Relaxed structures: W(110) on BaWO4(001) (scheelite structure)

The metal film is strained to fit the substrate, and the learned potential PET-MAD placed it. DFT then relaxed the substrate's upper half and the film's two nearest planes, with the rest of the film rigid.

The substrate's slab alone (8 Ba, 32 O and 8 W atoms), relaxed in r2SCAN+rVV10:
48
Lattice="5.6148 5.6148 0 -5.6148 5.6148 0 0 0 31.2067" pbc="T T F"
O -0.798 1.609 5.5
O 0.796 4.017 5.501
O -0.798 7.224 5.5
O 0.796 9.631 5.501
Ba -2.804 5.615 6.404
Ba 2.811 5.615 6.404
W 0.002 2.81 6.517
W 0.002 8.425 6.517
O 1.304 1.982 7.453
O -1.294 3.636 7.463
O 1.304 7.596 7.453
O -1.294 9.251 7.463
O -4.32 4.875 8.536
O 1.295 4.875 8.536
O -1.289 6.356 8.534
O 4.326 6.356 8.534
Ba -2.807 2.807 9.549
W -5.613 5.614 9.524
W 0.001 5.614 9.524
Ba -2.807 8.421 9.549
O 0.719 1.291 10.527
O -0.719 4.324 10.527
O 0.719 6.906 10.527
O -0.719 9.938 10.527
O -3.522 4.343 11.716
O 2.091 4.342 11.719
O -2.09 6.877 11.708
O 3.525 6.879 11.714
Ba -0.001 2.806 12.672
W -2.808 5.613 12.737
W 2.805 5.612 12.739
Ba -0.002 8.421 12.663
O -1.519 4.844 13.715
O 4.091 4.841 13.717
O -4.119 6.358 13.704
O 1.495 6.353 13.711
O -1.544 1.934 14.73
O -1.541 7.564 14.703
O 1.484 3.616 14.812
O 1.496 9.241 14.782
W -2.806 8.383 15.697
W 2.8 8.391 15.696
Ba -0.027 5.614 15.832
Ba 5.601 5.601 15.827
O -1.984 3.95 16.718
O 3.648 3.933 16.72
O -3.557 7.149 16.71
O 2.01 7.189 16.72

The substrate's slab alone (8 Ba, 32 O and 8 W atoms), relaxed in r2SCAN+rVV10:
48
Lattice="5.6148 5.6148 0 -5.6148 5.6148 0 0 0 31.2067" pbc="T T F"
O -0.798 1.609 5.5
O 0.796 4.017 5.501
O -0.798 7.224 5.5
O 0.796 9.631 5.501
Ba -2.804 5.615 6.404
Ba 2.811 5.615 6.404
W 0.002 2.81 6.517
W 0.002 8.425 6.517
O 1.304 1.982 7.453
O -1.294 3.636 7.463
O 1.304 7.596 7.453
O -1.294 9.251 7.463
O -4.32 4.875 8.536
O 1.295 4.875 8.536
O -1.289 6.356 8.534
O 4.326 6.356 8.534
Ba -2.807 2.807 9.549
W -5.613 5.614 9.524
W 0.001 5.614 9.524
Ba -2.807 8.421 9.549
O 0.719 1.291 10.527
O -0.719 4.324 10.527
O 0.719 6.906 10.527
O -0.719 9.938 10.527
O -3.524 4.349 11.711
O 2.091 4.349 11.711
O -2.091 6.884 11.713
O 3.524 6.884 11.713
Ba 0.001 2.808 12.667
W -2.806 5.615 12.736
W 2.808 5.615 12.736
Ba 0.001 8.423 12.667
O -1.507 4.859 13.71
O 4.108 4.859 13.71
O -4.102 6.375 13.712
O 1.513 6.375 13.712
O 1.518 3.65 14.749
O 1.518 9.265 14.749
O -1.509 1.973 14.759
O -1.509 7.587 14.759
W -2.806 2.813 15.693
W 2.809 2.813 15.693
Ba 0.003 0.003 15.827
Ba 0.003 5.617 15.827
O -2.006 4.01 16.714
O 3.609 4.01 16.714
O -3.612 7.237 16.715
O 2.003 7.237 16.715

The strained film alone (36 W atoms), relaxed in r2SCAN+rVV10:
36
Lattice="5.6148 5.6148 0 -5.6148 5.6148 0 0 0 31.2067" pbc="T T F"
W 0.259 0.95 18.822
W -1.613 2.822 18.822
W 1.507 3.445 18.822
W -3.484 4.693 18.822
W -0.365 5.317 18.822
W 2.754 5.941 18.822
W -2.237 7.189 18.822
W 0.883 7.813 18.822
W -0.989 9.684 18.822
W -0.063 3.134 20.989
W 3.056 3.758 20.989
W -1.935 5.006 20.989
W 1.184 5.63 20.989
W 4.304 6.253 20.989
W -3.807 6.877 20.989
W -0.687 7.501 20.989
W 2.432 8.125 20.989
W 0.56 9.997 20.989
W 0.246 0.951 23.228
W -1.626 2.823 23.228
W 1.494 3.447 23.228
W -3.497 4.695 23.228
W -0.378 5.319 23.228
W 2.741 5.942 23.228
W -2.25 7.19 23.228
W 0.87 7.814 23.228
W -1.002 9.686 23.228
W -0.066 3.135 25.463
W 3.053 3.759 25.463
W -1.938 5.007 25.463
W 1.182 5.63 25.463
W 4.301 6.254 25.463
W -3.809 6.878 25.463
W -0.69 7.502 25.463
W 2.429 8.126 25.463
W 0.558 9.998 25.463
